Relaxed structures: TiMnGaC

In TiMnGaC, every Ti atom was replaced by Zr, Nb or Hf. Each began in the structure of TiMnGaC, and the atoms and the lattice relaxed within its symmetry.

ZrMnGaC (P-6m2), held on the lattice of TiMnGaC, spin-polarized, relaxed in PBEsol (VASP):
{"group": "P-6m2", "cell": {"a": 2.948, "c": 12.569}, "sites": [["C", "2i", "2/3", "1/3", 0.2104], ["Ga", "1a", 0, 0, 0], ["Ga", "1d", "1/3", "2/3", 0.5], ["Mn", "2h", "1/3", "2/3", 0.1448], ["Zr", "2g", 0, 0, 0.3233]]}
